Relaxed structures: AlLa on amorphous HfO2

The learned potential PET-MAD made the oxide and the electrode by melting and quenching. DFT then relaxed the atoms toward forces of 0.1 eV/Å.

A periodic stack of oxide and electrode (Al23Hf42La22O84), relaxed in r2SCAN:
171
Lattice="10.5 0 0 0 10.5 0 0 0 26.3159" pbc="T T T"
Hf 5.3 0.054 0.034
O 8.714 2.55 0.027
O 10.425 9.687 0.068
Hf 4.004 5.57 0.21
O 7.279 9.517 0.464
Hf 7.011 6.576 0.73
O 1.182 2.026 1.012
O 0.287 7.369 1.11
O 4.706 9.259 1.364
O 0.433 4.448 1.48
O 5.741 5.331 1.496
O 1.977 9.785 1.719
O 3.344 4.243 1.796
O 3.507 6.772 1.817
O 8.998 0.397 1.929
O 5.992 0.986 1.856
O 8.571 6.074 2.083
Hf 0.006 9.209 2.147
Hf 1.796 3.227 2.536
O 6.461 7.614 2.487
Hf 6.89 9.601 2.489
Hf 0.049 6.014 2.651
Hf 3.514 8.644 2.853
O 8.748 8.547 3.038
Hf 4.523 5.387 3.192
Hf 4.875 1.486 3.447
O 2.888 1.684 3.386
O 5.262 3.415 3.537
O 0.942 7.735 3.463
Hf 9.046 1.186 3.798
O 0.277 2.5 3.8
O 5.144 9.832 3.791
Hf 7.855 6.909 3.875
O 1.518 4.886 3.952
O 0.128 10.32 3.959
O 8.077 2.93 4.213
O 4.116 7.166 4.204
O 7.492 0.072 4.267
O 6.352 5.598 4.398
O 9.424 5.676 4.505
O 2.59 9.691 4.468
Hf 1.55 1.035 4.965
Hf 6.403 3.68 5.298
Hf 1.134 8.488 5.328
O 5.463 1.539 5.407
Hf 9.732 3.666 5.377
O 6.922 7.964 5.443
O 4.173 4.863 5.468
Hf 6.092 10.005 5.796
O 9.812 1.525 5.863
O 2.177 2.766 5.866
Hf 5.216 6.875 5.941
Hf 2.179 4.966 5.956
O 2.052 6.998 6.282
O 9.825 8.422 6.258
O 8.123 3.974 6.522
O 1.214 10.204 6.521
O 4.712 8.743 6.564
O 0.291 4.633 6.823
Hf 9.664 10.312 7.102
O 7.594 10.356 7.093
La 8.79 6.358 7.172
La 4.065 2.661 7.439
La 3.062 8.175 8.344
La 7.143 2.609 8.452
Al 5.759 5.94 8.607
Al 1.933 0.817 9.066
La 0.529 3.733 9.273
La 7.042 9.161 9.304
Al 3.378 5.113 9.617
Al 9.908 0.653 9.73
Al 4.399 0.192 9.87
Al 8.002 5.312 10.103
La 9.762 8.028 10.545
Al 3.416 2.547 10.722
Al 5.599 4.363 10.927
Al 1.829 6.381 11.364
La 8.137 2.28 11.656
La 4.756 7.641 11.686
Al 9.95 5.102 11.959
La 1.733 10.371 12.006
Al 7.641 9.305 12.562
Al 0.606 2.755 12.856
La 5.258 0.854 12.995
La 7.181 6.174 13.242
La 3.556 4.135 13.442
Al 9.057 3.83 14.147
La 0.136 7.492 14.092
La 8.979 0.557 14.683
Al 3.179 9.726 14.895
Al 1.633 1.401 15.049
La 3.247 6.729 15.027
Al 6.011 8.917 14.974
Al 0.87 4.355 15.228
Al 6.908 3.535 15.607
Al 8.859 5.446 16.216
Al 6.242 6.5 16.2
La 5.126 1.143 16.625
Al 0.929 9.382 16.743
Al 4.557 4.421 16.793
Al 2.384 3.046 16.993
La 9.785 2.189 17.264
La 8.353 8.403 17.61
La 1.161 5.889 18.005
La 4.213 7.899 18.483
La 6.885 4.975 18.823
O 5.455 1.395 19.028
Hf 4.08 2.912 19.364
O 8.404 10.147 19.368
O 10.497 1.643 19.545
O 0.043 4.739 19.757
O 7.812 7.073 19.803
O 5.665 8.948 19.904
Hf 10.348 10.203 20.021
O 5.223 6.393 20.117
Hf 6.611 0.207 20.155
O 2.772 4.43 20.172
Hf 1.147 3.134 20.259
O 2.81 1.805 20.461
O 1.803 9.772 20.646
O 5.332 3.84 20.747
Hf 9.411 6.162 20.723
O 8.094 4.542 20.897
O 10.086 8.24 21.109
Hf 6.452 7.616 21.282
O 7.361 1.575 21.399
Hf 3.872 5.568 21.441
Hf 1.614 8.024 21.707
Hf 3.192 0.317 21.85
O 5.143 0.373 21.78
O 10.005 0.202 22.024
Hf 6.878 3.419 21.982
O 7.274 9.431 22.03
O 0.756 3.032 22.22
O 10.314 5.714 22.485
O 8.119 7.005 22.467
O 2.342 6.342 22.58
O 3.201 8.915 22.647
O 5.067 6.965 22.701
O 3.343 4.115 22.978
Hf 9.154 8.8 23
Hf 6.633 0.549 23.328
Hf 9.967 1.802 23.275
O 2.727 1.239 23.48
O 5.584 2.414 23.499
Hf 1.385 4.757 23.501
O 0.617 8.435 23.5
O 8.039 2.271 23.567
O 7.184 4.643 23.564
Hf 8.903 5.755 24.06
O 9.94 3.773 24.195
O 8.516 10.349 24.189
Hf 4.103 7.976 24.274
Hf 3.731 2.741 24.392
O 5.338 9.675 24.464
O 9.114 7.644 24.798
O 0.232 1.35 25.059
O 0.355 5.764 25.08
Hf 7.008 3.367 25.177
O 2.025 3.645 25.189
O 2.817 6.578 25.206
O 2.486 9.09 25.357
O 6.728 1.246 25.474
Hf 0.783 7.72 25.455
O 5.031 3.908 25.612
O 5.386 6.962 25.743
O 7.907 5.165 25.866
O 3.67 1.207 26.024
Hf 0.121 3.363 26.099
Hf 1.812 0.287 26.228
Hf 8.668 0.475 26.172

A periodic stack of oxide and electrode (Al23Hf42La22O84), relaxed in r2SCAN:
171
Lattice="10.5 0 0 0 10.5 0 0 0 25.9727" pbc="T T T"
O 7.006 8.968 0.133
Hf 7.865 0.275 0.218
O 1.126 0.863 0.201
Hf 5.761 3.178 0.215
O 5.011 1.229 0.327
O 9.699 8.077 0.252
O 7.595 2.23 0.677
Hf 2.935 7.429 0.875
O 4.227 9.086 0.877
O 1.474 5.831 1.049
O 9.366 0.023 1.555
O 4.466 3.197 1.824
O 10.139 3.478 1.791
O 6.615 4.387 1.778
O 7.379 7.035 1.75
O 4.537 6.736 1.918
Hf 5.866 8.483 1.914
Hf 0.622 1.526 2.041
O 2.812 0.778 2.061
O 6.682 10.429 2.119
O 1.868 8.502 2.171
Hf 10.341 8.613 2.199
Hf 4.8 1.107 2.444
Hf 8.139 3.261 2.564
O 9.916 6.599 2.63
Hf 4.88 4.928 2.827
Hf 0.588 4.974 2.837
O 0.612 10.48 3.3
O 2.653 5.178 3.432
O 9.322 1.794 3.525
O 6.682 2.08 3.536
O 4.517 9.855 3.501
O 8.881 8.755 3.625
Hf 8.095 0.18 3.705
O 1.32 2.72 3.691
Hf 8.006 6.705 3.707
O 8.779 4.66 3.887
O 6.442 8.157 3.875
Hf 2.462 9.66 3.891
O 6.257 5.642 4.161
O 0.86 8.077 4.308
O 4.645 3.791 4.514
Hf 2.648 3.704 5.032
O 0.708 5.104 5.033
O 3.406 8.164 5.024
O 6.751 0.054 5.146
Hf 0.29 1.481 5.232
Hf 5.524 1.772 5.36
Hf 1.991 6.781 5.425
Hf 5.363 8.874 5.443
O 9.3 0.03 5.477
O 8.927 6.877 5.564
O 1.697 10.486 5.596
Hf 10.003 8.653 5.76
Hf 5.404 5.088 6.027
Hf 9.324 4.696 6.127
O 3.266 5.373 6.238
O 4.684 0.154 6.343
O 1.706 2.551 6.338
O 9.582 2.756 6.284
O 5.456 7.084 6.464
O 7.333 4.701 6.597
O 4.788 3.023 6.815
O 1.097 7.705 6.902
La 7.583 0.007 7.566
La 2.986 1.063 7.6
La 7.599 7.017 7.843
La 3.723 6.745 8.602
La 6.301 3.367 8.692
La 9.725 2.211 8.86
La 0.459 8.654 9.037
Al 10.08 5.301 9.058
Al 1.816 4.035 9.632
Al 3.125 9.696 10.385
Al 6.179 6.132 10.628
Al 4.671 1.297 10.659
Al 1.944 1.621 10.757
Al 1.442 6.332 10.914
Al 8.215 4.415 10.968
La 6.477 9.171 11.008
Al 9.157 6.904 11.209
La 4.064 4.139 11.808
La 10.44 9.89 11.902
La 7.293 1.694 12.616
La 3.656 7.721 12.641
La 0.247 3.749 12.739
Al 0.45 6.912 13.421
La 3.351 1.093 13.73
La 7.353 5.922 13.8
Al 5.896 9.463 14.146
Al 1.373 9.193 14.649
Al 10.15 1.1 14.754
Al 5.639 3.333 14.845
La 8.812 8.621 15.054
La 3.233 5.704 15.275
Al 8.298 3.089 15.362
Al 1.166 3.151 15.707
Al 10.249 5.542 15.815
Al 3.677 9.14 15.815
Al 5.988 7.72 16.254
Al 3.828 2.861 16.661
La 6.107 0.598 16.834
Al 1.171 7.778 16.944
La 1.456 0.523 17.613
Al 9.537 3.288 17.636
La 6.319 4.712 17.904
Al 4.039 7.699 18.061
La 8.59 8.233 18.405
La 1.892 4.789 18.493
O 7.523 0.015 18.817
O 9.941 1.88 18.855
O 4.811 0.226 19.136
O 2.232 2.376 19.385
Hf 4.21 2.004 19.45
O 6.117 2.782 19.571
Hf 8.033 1.782 19.757
O 7.977 6.396 19.815
O 4.714 8.135 19.839
O 1.172 0.058 20.133
Hf 9.071 4.801 20.08
O 5.433 5.261 20.152
Hf 6.198 9.618 20.258
Hf 0.658 2.02 20.615
O 0.433 4.165 20.618
O 2.534 5.569 20.584
O 10.332 7.313 20.658
Hf 4.184 6.567 20.997
O 7.999 3.521 21.241
O 6.829 0.817 21.305
O 9.376 1.268 21.335
Hf 0.732 9.068 21.287
O 4.249 2.504 21.539
Hf 5.922 3.798 21.454
Hf 8.263 7.462 21.715
O 2.274 7.765 21.722
Hf 0.957 5.908 21.816
O 6.579 8.661 22.057
O 9.365 5.582 22.242
O 9.466 9.044 22.308
O 4.326 4.805 22.447
O 1.414 2.212 22.484
O 6.756 5.583 22.653
Hf 7.971 1.322 22.911
O 4.547 7.354 22.938
Hf 3.157 3.152 23.167
O 1.245 9.698 23.201
O 6.738 2.905 23.331
O 1.822 4.776 23.259
Hf 8.263 4.425 23.585
O 9.345 2.706 23.71
Hf 2.763 8.186 23.71
O 0.748 7.081 23.75
O 8.227 7.821 24.013
Hf 6.046 8.862 24.036
Hf 5.146 5.638 24.115
O 6.948 0.19 24.228
O 4.168 9.604 24.229
Hf 10.129 8.796 24.303
O 2.837 1.555 24.415
Hf 0.616 1.718 24.356
O 9.46 0.269 24.642
O 4.368 3.861 24.847
O 3.137 6.51 24.989
Hf 0.959 5.348 25.105
O 9.396 5.432 25.093
O 6.883 4.861 25.171
O 5.911 7.16 25.174
O 0.982 3.411 25.262
O 1.98 8.852 25.522
Hf 7.921 6.821 25.794
Hf 3.143 0.179 25.867

A periodic stack of oxide and electrode (Al23Hf42La22O84), relaxed in r2SCAN:
171
Lattice="10.5 0 0 0 10.5 0 0 0 25.7066" pbc="T T T"
O 5.651 1.186 0.032
Hf 0.76 4.221 0.651
Hf 5.416 9.725 0.788
O 7.341 3.123 0.864
O 1.817 5.998 1.117
O 3.446 10.481 1.163
O 9.952 2.727 1.312
O 4.217 2.847 1.333
O 9.787 5.551 1.322
O 7.094 5.837 1.287
O 1.572 8.748 1.279
O 4.325 6.215 1.439
O 6.83 8.291 1.454
Hf 10.033 0.681 1.607
O 6.96 0.255 1.925
Hf 0.202 7.364 1.941
O 9.501 9.09 1.925
Hf 6 2.053 2.027
O 1.971 3.73 2.169
Hf 8.26 4.38 2.198
O 4.668 8.721 2.582
O 1.241 0.646 2.68
Hf 5.861 6.913 2.709
Hf 2.789 9.339 2.788
Hf 2.924 5.437 2.971
Hf 2.963 2.038 3.053
O 4.776 1.038 3.231
Hf 7.892 9.514 3.158
O 1.926 7.459 3.365
O 7.171 2.841 3.456
O 9.285 0.52 3.593
O 6.966 5.38 3.599
O 9.807 7.071 3.763
O 3.964 3.764 3.887
O 9.4 4.438 3.869
O 4.517 6.221 4.145
O 7.213 7.901 4.123
O 2.776 0.014 4.487
O 1.637 5.23 4.535
O 1.573 2.493 4.558
O 6.916 0.186 4.818
Hf 0.556 0.606 4.791
Hf 5.698 4.53 5.043
Hf 8.314 6.14 5.056
Hf 4.753 0.552 5.218
Hf 0.863 7.157 5.208
Hf 0.195 3.938 5.284
O 0.689 9.168 5.286
Hf 7.742 2.09 5.408
O 9.776 2.103 5.646
O 5.567 2.509 5.663
Hf 3.189 3.024 5.85
O 7.624 4.143 5.831
O 4.651 9.01 5.948
O 6.375 6.341 6.133
O 10.123 5.728 6.184
O 4.269 4.679 6.532
O 2.359 7.083 6.592
La 7.03 8.982 6.584
Hf 4.432 6.83 6.786
O 3.66 1.341 6.892
O 1.495 3.652 6.955
La 2.57 9.574 7.11
Al 8.15 1.076 8.252
La 0.848 1.787 8.365
La 5.392 2.762 8.399
La 1.313 5.573 8.482
La 7.549 6.395 8.464
Al 4.856 8.343 9.185
Al 8.584 3.53 9.457
La 10.164 9.533 9.568
Al 4.369 5.831 9.813
Al 7.042 9.599 9.806
Al 2.497 8.176 10.439
Al 3.051 3.498 10.543
Al 7.483 1.452 10.885
La 4.174 0.442 11.288
La 10.447 2.467 11.715
La 9.76 6.678 11.767
La 6.575 4.27 11.857
La 5.906 7.848 12.23
Al 8.538 9.765 12.156
La 2.897 6.189 12.941
Al 2.645 3.009 13.143
La 1.237 9.871 13.488
La 6.693 0.94 14.121
Al 0.395 4.589 14.203
Al 8.739 3.198 14.254
Al 4.8 3.651 14.329
Al 4.318 9.483 14.406
Al 8.119 5.747 14.489
Al 1.034 2.167 15.039
Al 0.377 7.069 14.957
La 7.641 8.677 15.12
Al 5.424 6.031 15.159
Al 3.631 1.503 15.386
Al 9.458 0.829 15.736
La 2.563 4.566 16.584
Al 0.12 9.045 16.666
La 6.537 3.171 16.77
Al 9.959 3.294 16.822
La 3.271 7.901 16.788
Al 5.17 10.452 16.977
La 9.105 6.197 17.734
La 1.654 1.032 18.081
La 8.244 10.389 18.535
O 5.9 3.592 19.054
O 0.638 6.459 19.147
O 3.752 7.841 19.064
O 7.156 6.074 19.338
Hf 0.461 8.457 19.467
O 9.387 4.501 19.608
O 3.061 4.79 19.563
O 8.935 8.23 19.729
Hf 4.55 9.635 19.702
O 10.42 0.003 19.918
O 1.079 2.557 19.96
Hf 0.839 4.631 20.013
Hf 7.527 4.252 20.123
O 6.662 9.877 20.307
O 2.769 10.441 20.284
O 4.733 1.445 20.54
O 8.233 1.842 20.488
Hf 4.442 3.497 20.45
Hf 7.29 7.594 20.643
Hf 3.49 6.636 20.704
O 1.881 8.009 20.868
Hf 10.192 1.576 21.041
O 5.246 7.842 21.048
Hf 6.515 1.111 21.419
O 4.832 5.234 21.515
O 6.352 3.243 21.66
O 1.92 5.514 21.776
O 7.655 5.563 21.79
O 10.421 3.987 21.911
Hf 3.025 0.749 22.147
O 3.4 2.865 22.261
O 4.761 10.171 22.335
O 10.05 7.071 22.515
O 1.137 1.834 22.591
O 7.288 8.309 22.599
O 9.666 0.248 22.792
O 3.504 7.276 22.835
Hf 1.433 7.696 22.789
Hf 1.785 3.91 23.079
Hf 6.103 4.905 23.094
Hf 9.432 5.315 23.137
O 1.848 9.678 23.139
Hf 5.207 8.412 23.153
O 7.082 0.784 23.276
Hf 8.333 9.583 23.869
O 9.06 2.953 24.014
Hf 10.457 1.514 24.248
O 5.699 3.303 24.244
O 3.319 0.868 24.299
O 7.797 5.385 24.321
O 5.521 6.519 24.313
O 0.512 5.062 24.36
O 3.316 4.628 24.511
Hf 7.364 2.156 24.797
O 1.786 7.621 24.777
O 6.489 9.076 24.792
O 1.576 2.812 24.97
O 8.947 8.034 24.982
Hf 3.959 2.57 25.106
O 4.138 8.556 25.196
Hf 2.324 9.657 25.232
Hf 3.405 6.496 25.335
O 8.73 0.63 25.358
Hf 7.285 7.065 25.441
O 0.716 0.327 25.677

A periodic stack of oxide and electrode (Al23Hf42La22O84), relaxed in r2SCAN:
171
Lattice="10.5 0 0 0 10.5 0 0 0 26.026" pbc="T T T"
O 9.399 0.355 0.06
O 8.974 8.43 0.062
O 4.68 0.356 0.234
Hf 5.646 4.446 0.19
Hf 3.083 1.705 0.432
Hf 3.419 7.06 0.501
Hf 7.391 7.152 0.611
O 1.13 1.235 0.679
O 9.29 6.048 1.03
O 7.099 10.319 1.015
O 8.956 2.889 1.051
O 5.432 7.789 1.106
O 1.696 6.244 1.396
O 4.208 5.443 1.481
Hf 7.219 1.876 1.726
O 6.935 5.377 1.747
O 3.147 8.682 1.673
O 0.599 9.364 1.672
Hf 9.06 9.542 1.914
Hf 5.099 9.687 1.862
O 2.789 2.977 1.987
O 5.573 3.169 1.983
Hf 9.015 4.549 2.309
O 3.363 0.557 2.466
O 7.752 8.053 2.479
O 0.356 3.807 2.746
Hf 2.436 4.86 2.749
O 8.643 0.734 2.895
O 5.911 0.857 3.102
Hf 2 9.7 3.121
O 7.774 3.246 3.299
Hf 5.453 5.065 3.269
Hf 4.237 2.348 3.477
O 4.947 9.027 3.802
O 9.69 8.96 3.826
O 0.929 0.707 4.033
O 8.921 5.603 4.119
O 3.657 5.962 4.087
Hf 0.785 2.667 4.31
Hf 8.144 7.535 4.38
O 2.703 3.346 4.53
O 1.168 5.453 4.507
O 6.219 6.703 4.637
Hf 9.105 0.214 4.84
O 5.633 3.688 4.757
O 2.33 8.557 4.857
O 9.489 2.236 5.136
Hf 5.67 10.473 5.105
O 4.192 1.165 5.16
Hf 4.402 7.588 5.183
Hf 7.525 3.084 5.282
O 7.602 9.254 5.35
O 7.277 1.17 5.666
Hf 2.622 4.902 5.933
Hf 10.106 5.359 5.866
O 9.501 7.337 6.062
O 0.781 3.636 6.269
O 10.277 10.012 6.348
Hf 0.926 8.299 6.365
O 4.959 9.102 6.46
O 8.316 4.397 6.6
O 4.057 6.181 6.652
O 1.287 6.257 6.875
La 0.968 1.332 7.668
La 8.36 8.897 7.753
La 5.853 5.299 7.902
Al 3.681 2.796 8.388
La 4.178 9.82 8.652
La 9.062 3.322 8.867
Al 0.978 8.982 9.145
La 1.693 5.863 9.257
Al 6.119 2.323 9.661
Al 9.419 0.344 9.934
Al 6.586 7.687 9.924
Al 1.693 2.901 10.606
Al 4.274 4.073 10.618
Al 6.822 10.299 10.556
Al 4.424 6.647 10.671
Al 1.26 0.341 11.126
Al 2.471 8.424 11.381
La 9.533 7.984 11.508
Al 10.202 4.461 11.617
La 7.166 4.95 11.709
La 4.212 1.284 12.29
La 2.404 5.417 12.672
La 8.307 1.311 12.965
La 5.592 8.356 13.046
La 0.835 2.647 14.041
La 1.049 9.601 14.137
La 5.033 4.71 14.193
Al 8.581 8.71 14.606
La 10.387 6.11 14.664
Al 3.138 7.356 14.895
Al 8.152 3.797 15.307
Al 6.15 1.971 15.377
Al 7.333 6.49 15.418
Al 3.845 9.928 15.431
Al 6.527 9.844 15.669
Al 3.6 2.46 15.774
Al 2.58 4.979 16.211
La 8.985 0.94 16.512
Al 5.216 7.603 16.587
Al 1.979 0.706 16.939
La 2.155 8.047 17.791
La 5.993 4.388 17.87
La 8.491 8.411 17.924
La 10.042 4.138 18.013
La 5.157 0.428 18.271
O 9.617 1.897 18.804
O 0.343 8.827 19.302
Hf 0.312 0.36 19.442
O 7.989 3.974 19.541
O 5.77 2.428 19.678
Hf 7.823 1.916 19.784
O 3.579 8.118 19.9
O 5.883 5.704 20.042
O 1.786 5.98 20.04
Hf 3.949 6.141 20.318
O 6.129 9.589 20.254
O 3.765 0.663 20.355
O 3.521 4.107 20.38
O 8.53 7.56 20.39
Hf 0.141 7.165 20.479
O 8.874 0.094 20.57
Hf 7.757 5.56 20.909
Hf 1.484 4.068 20.961
Hf 4.426 2.418 21.195
O 9.878 5.355 21.175
Hf 4.236 9.45 21.207
O 0.851 0.535 21.424
Hf 7.473 8.932 21.557
O 7.512 1.767 21.877
O 10.444 2.941 21.96
O 0.839 7.849 22.108
O 2.581 2.711 22.152
O 3.965 6.641 22.286
O 7.027 6.989 22.272
Hf 9.531 1.071 22.357
O 7.829 4.424 22.661
O 5.606 8.983 22.709
O 1.581 5.058 22.752
O 2.879 9.298 22.762
O 4.223 0.873 22.867
O 5.112 3.374 22.867
Hf 2.116 0.884 23.044
O 8.527 9.802 23.087
Hf 9.804 4.532 23.222
Hf 2.233 7.309 23.366
Hf 6.879 2.65 23.617
Hf 5.701 6.943 23.794
O 0.291 0.508 23.993
O 8.967 2.385 24.022
Hf 3.149 4.07 23.953
O 9.933 6.373 23.967
O 6.454 0.692 24.267
Hf 4.657 10.01 24.33
O 1.934 2.497 24.605
O 4.691 5.345 24.565
O 4.016 7.964 24.694
O 2.652 0.025 24.978
O 2.325 5.796 24.96
O 6.59 8.444 24.971
Hf 7.867 9.963 25.006
O 0.012 4.258 25.221
O 6.908 5.873 25.185
O 1.339 8.043 25.169
Hf 10.274 2.308 25.642
O 4.077 3.214 25.589
O 6.79 2.902 25.679
Hf 0.304 6.239 25.734
Hf 0.811 9.909 25.714

A periodic stack of oxide and electrode (Al23Hf42La22O84), relaxed in r2SCAN:
171
Lattice="10.5 0 0 0 10.5 0 0 0 25.7543" pbc="T T T"
Hf 6.054 4.28 0.123
Hf 2.233 5.066 0.141
Hf 7.267 7.392 0.093
Hf 4.652 0.055 0.211
Hf 1.286 1.381 0.228
Hf 0.114 8.454 0.586
Hf 7.903 1.236 0.771
O 9.851 1.893 0.836
O 5.86 2.252 0.781
O 7.805 5.484 0.922
O 1.375 10.041 1.089
O 0.074 4.684 1.429
O 1.676 7.513 1.512
O 9.118 9.754 1.54
O 6.461 10.452 1.504
O 4.195 9.176 1.701
O 1.537 2.352 1.941
O 5.695 4.565 2.089
O 2.542 5.213 2.059
O 7.031 7.578 2.113
O 9.851 7.209 2.264
O 4.164 1.107 2.628
O 7.881 2.369 2.599
Hf 10.065 3.063 2.587
Hf 2.486 8.964 2.732
Hf 5.624 2.638 2.822
Hf 0.952 5.956 2.979
Hf 7.153 5.632 3.087
Hf 8.646 8.577 3.056
Hf 5.528 10.008 3.255
Hf 2.517 2.028 3.601
O 8.977 4.68 3.573
O 1.756 0.053 3.796
O 9.829 1.598 4.015
O 4.059 3.272 4.014
O 1.054 3.686 3.956
O 1.718 7.562 4.048
O 6.173 1.226 4.274
O 4.158 8.929 4.289
O 7.153 9.333 4.252
O 6.678 3.859 4.399
O 5.406 6.148 4.42
O 8.012 6.873 4.583
O 9.845 9.033 4.695
Hf 7.994 2.136 4.75
O 0.387 5.701 5.245
Hf 0.32 0.367 5.357
Hf 4.929 4.407 5.509
O 1.923 1.81 5.58
Hf 8.947 5.496 5.713
Hf 4.8 7.565 5.702
O 8.576 0.503 6.036
O 8.986 3.437 6.027
Hf 1.024 7.631 6.027
Hf 1.024 3.669 6.125
Hf 8.18 8.933 6.079
O 2.996 4.155 6.334
O 2.963 7.275 6.397
O 6.299 8.492 6.662
O 1.068 9.551 6.7
O 5.615 3.024 6.788
O 9.405 7.352 6.786
La 3.846 1.642 7.152
La 8.89 1.893 8.1
La 3.032 5.725 8.261
La 6.054 3.972 8.956
La 6.079 8.958 9.033
La 1.59 10.181 8.981
Al 0.56 3.84 9.09
La 9.838 6.884 9.163
Al 2.759 2.592 9.98
Al 4.885 1.151 10.317
Al 8.979 9.822 10.407
Al 6.837 6.387 10.634
Al 8.73 4.175 10.725
Al 7.57 1.618 11.011
Al 0.005 1.456 11.235
La 3.495 7.058 11.251
Al 0.652 9.077 11.745
Al 4.38 3.475 11.809
La 6.263 9.199 12.113
La 1.183 4.355 12.213
La 8.966 7.035 12.743
La 3.097 0.406 12.843
Al 8.996 2.84 13.128
Al 6.215 1.792 13.317
La 6.665 5.024 13.448
Al 3.552 5.504 13.959
La 8.934 10.195 14.005
Al 4.028 3.01 14.443
La 1.224 7.436 14.456
Al 4.357 7.982 14.52
La 0.94 1.541 14.849
Al 9.962 4.478 15.086
Al 5.688 10.403 15.114
Al 7.003 8.006 15.252
Al 7.936 2.55 15.656
Al 2.086 4.327 15.957
Al 2.908 9.773 16.157
La 5.374 5.303 16.539
Al 0.383 9.397 16.746
Al 5.138 8.604 17.076
La 4.132 1.975 17.405
La 8.887 6.397 17.629
La 7.89 10.245 17.626
La 0.037 2.676 18.04
La 2.388 7.017 17.963
O 6.964 5.187 18.156
Hf 1.918 0.084 19.008
O 2.259 2.192 19.14
O 0.313 6.639 19.273
O 8.518 8.192 19.297
O 4.163 0.345 19.462
O 9.206 4.444 19.469
O 5.077 3.207 19.744
O 10.259 0.222 19.778
O 7.604 2.138 19.829
Hf 7.167 4.176 19.845
O 2.061 8.533 19.773
O 6.994 10.235 19.848
O 5.159 7.943 19.9
Hf 10.442 8.515 20.086
O 2.526 5.266 20.53
Hf 5.662 1.252 20.558
Hf 3.061 3.244 20.636
Hf 0.144 5.242 20.641
Hf 6.957 8.212 20.687
Hf 3.838 9.149 20.68
O 6.907 6.088 20.757
Hf 8.673 0.7 20.918
O 0.877 3.312 21.099
O 2.324 0.035 21.394
O 5.347 9.926 21.83
O 4.246 2.094 21.9
O 7.542 3.971 21.914
O 0.407 8.665 22.049
O 8.246 9.464 21.988
O 6.992 1.277 22.19
O 9.547 1.717 22.389
O 3.186 7.986 22.378
Hf 2.76 5.859 22.471
O 0.72 5.876 22.576
Hf 6.729 5.668 22.721
O 4.737 5.839 22.664
O 6.406 7.825 22.829
O 2.704 3.755 22.861
Hf 0.701 2.813 23.063
Hf 1.906 9.679 23.137
Hf 7.926 2.609 23.449
Hf 9.98 7.342 23.422
Hf 6.741 9.998 23.367
O 9.601 3.818 23.671
O 5.998 3.613 23.849
O 1.226 1.015 23.891
Hf 4.23 2.577 23.935
O 8.247 6.015 24.13
Hf 4.527 7.654 24.053
O 5.349 0.87 24.2
O 2.947 6.424 24.541
O 0.725 8.699 24.452
O 3.502 9.381 24.544
O 7.955 0.732 24.576
O 1.188 3.459 25.086
O 5.75 6.257 25.102
O 8.85 8.261 25.061
O 5.973 8.914 25.102
O 0.217 6.302 25.172
O 3.282 1.494 25.536
O 7.907 3.241 25.483
O 3.988 4.076 25.456
Hf 9.442 4.773 25.471
